Relaxed structures from a DFT study of the reaction SiH4(g) + Cl* → H* + SiH3Cl(g) (exchange with a surface group; the two bonds swap partners) at a surface Si atom on Cl-covered Si(001)-2×1, strained by +1.5% in its plane

They can include metastable forms and reference structures, such as a clean host or a free molecule. Learned potentials proposed many of the starting structures, and made any amorphous part.

A slab (Cl16H36Si113), relaxed in r2SCAN+rVV10 with the first 64 atoms held:
165
Lattice="15.6054 0 0 0 15.6054 0 0 0 27.5" pbc="T T F"
H 1.951 0.807 6
H 5.852 0.807 6
H 9.753 0.807 6
H 13.655 0.807 6
H 1.951 3.094 6
H 5.852 3.094 6
H 9.753 3.094 6
H 13.655 3.094 6
H 1.951 4.708 6
H 5.852 4.708 6
H 9.753 4.708 6
H 13.655 4.708 6
H 1.951 6.996 6
H 5.852 6.996 6
H 9.753 6.996 6
H 13.655 6.996 6
H 1.951 8.61 6
H 5.852 8.61 6
H 9.753 8.61 6
H 13.655 8.61 6
H 1.951 10.897 6
H 5.852 10.897 6
H 9.753 10.897 6
H 13.655 10.897 6
H 1.951 12.511 6
H 5.852 12.511 6
H 9.753 12.511 6
H 13.655 12.511 6
H 1.951 14.798 6
H 5.852 14.798 6
H 9.753 14.798 6
H 13.655 14.798 6
Si 1.951 1.951 6.955
Si 5.852 1.951 6.955
Si 9.753 1.951 6.955
Si 13.655 1.951 6.955
Si 1.951 5.852 6.955
Si 5.852 5.852 6.955
Si 9.753 5.852 6.955
Si 13.655 5.852 6.955
Si 1.951 9.753 6.955
Si 5.852 9.753 6.955
Si 9.753 9.753 6.955
Si 13.655 9.753 6.955
Si 1.951 13.655 6.955
Si 5.852 13.655 6.955
Si 9.753 13.655 6.955
Si 13.655 13.655 6.955
Si 0 1.951 8.3
Si 3.901 1.951 8.3
Si 7.803 1.951 8.3
Si 11.704 1.951 8.3
Si 0 5.852 8.3
Si 3.901 5.852 8.3
Si 7.803 5.852 8.3
Si 11.704 5.852 8.3
Si 0 9.753 8.3
Si 3.901 9.753 8.3
Si 7.803 9.753 8.3
Si 11.704 9.753 8.3
Si 0 13.655 8.3
Si 3.901 13.655 8.3
Si 7.803 13.655 8.3
Si 11.704 13.655 8.3
Si 3.932 0 9.642
Si 7.771 0 9.642
Si 11.736 0 9.642
Si 15.574 0 9.642
Si 3.933 3.901 9.642
Si 7.771 3.901 9.642
Si 11.736 3.901 9.642
Si 15.574 3.902 9.642
Si 3.933 7.803 9.642
Si 7.771 7.803 9.642
Si 11.736 7.803 9.642
Si 15.574 7.803 9.642
Si 3.933 11.704 9.642
Si 7.772 11.704 9.643
Si 11.736 11.704 9.642
Si 15.574 11.704 9.643
Si 1.951 0 10.901
Si 9.754 0.001 10.9
Si 1.951 3.901 10.902
Si 9.753 3.901 10.9
Si 1.951 7.803 10.901
Si 9.754 7.803 10.901
Si 1.951 11.704 10.902
Si 9.754 11.703 10.901
Si 5.852 0 11.068
Si 13.655 0 11.068
Si 5.852 3.901 11.068
Si 13.655 3.901 11.068
Si 5.852 7.803 11.068
Si 13.655 7.803 11.068
Si 5.852 11.704 11.068
Si 13.655 11.704 11.069
Si 1.951 1.951 12.206
Si 9.753 1.951 12.205
Si 1.951 5.852 12.206
Si 9.753 5.851 12.203
Si 1.951 9.753 12.205
Si 9.754 9.753 12.207
Si 1.951 13.655 12.206
Si 9.754 13.656 12.203
Si 5.852 1.951 12.454
Si 13.655 1.951 12.454
Si 5.852 5.852 12.454
Si 13.655 5.852 12.454
Si 5.852 9.754 12.455
Si 13.654 9.753 12.456
Si 5.851 13.655 12.453
Si 13.655 13.655 12.454
Si 0.103 1.951 13.682
Si 3.797 1.95 13.682
Si 7.906 1.951 13.681
Si 11.6 1.951 13.681
Si 0.103 5.851 13.682
Si 3.798 5.852 13.683
Si 7.907 5.851 13.679
Si 11.599 5.852 13.68
Si 0.104 9.753 13.682
Si 3.798 9.754 13.683
Si 7.907 9.753 13.683
Si 11.6 9.753 13.685
Si 0.104 13.654 13.682
Si 3.798 13.655 13.682
Si 7.907 13.656 13.678
Si 11.6 13.656 13.68
Si 0.736 0 14.875
Si 3.166 0 14.876
Si 8.538 0 14.874
Si 10.968 0.001 14.874
Si 0.735 3.901 14.876
Si 3.165 3.901 14.875
Si 8.538 3.901 14.875
Si 10.968 3.901 14.874
Si 0.735 7.802 14.875
Si 3.165 7.803 14.875
Si 8.537 7.8 14.874
Si 10.969 7.8 14.876
Si 0.735 11.704 14.876
Si 3.166 11.704 14.876
Si 8.537 11.707 14.873
Si 10.968 11.706 14.875
Cl 0.043 0.001 16.815
Cl 3.859 0.001 16.816
Cl 7.845 0 16.814
Cl 11.661 0 16.814
Cl 0.041 3.9 16.816
Cl 3.857 3.901 16.816
Cl 7.845 3.902 16.815
Cl 11.66 3.902 16.815
Cl 0.042 7.803 16.815
Cl 3.857 7.805 16.815
Cl 7.829 7.787 16.811
Cl 11.667 7.791 16.814
Cl 0.043 11.703 16.816
Cl 3.857 11.703 16.817
Cl 7.828 11.717 16.808
Cl 11.669 11.717 16.812
H 9.895 9.767 18.63
H 7.667 9.78 19.579
Si 9.114 9.672 19.883
H 9.383 8.368 20.535
H 9.507 10.771 20.796
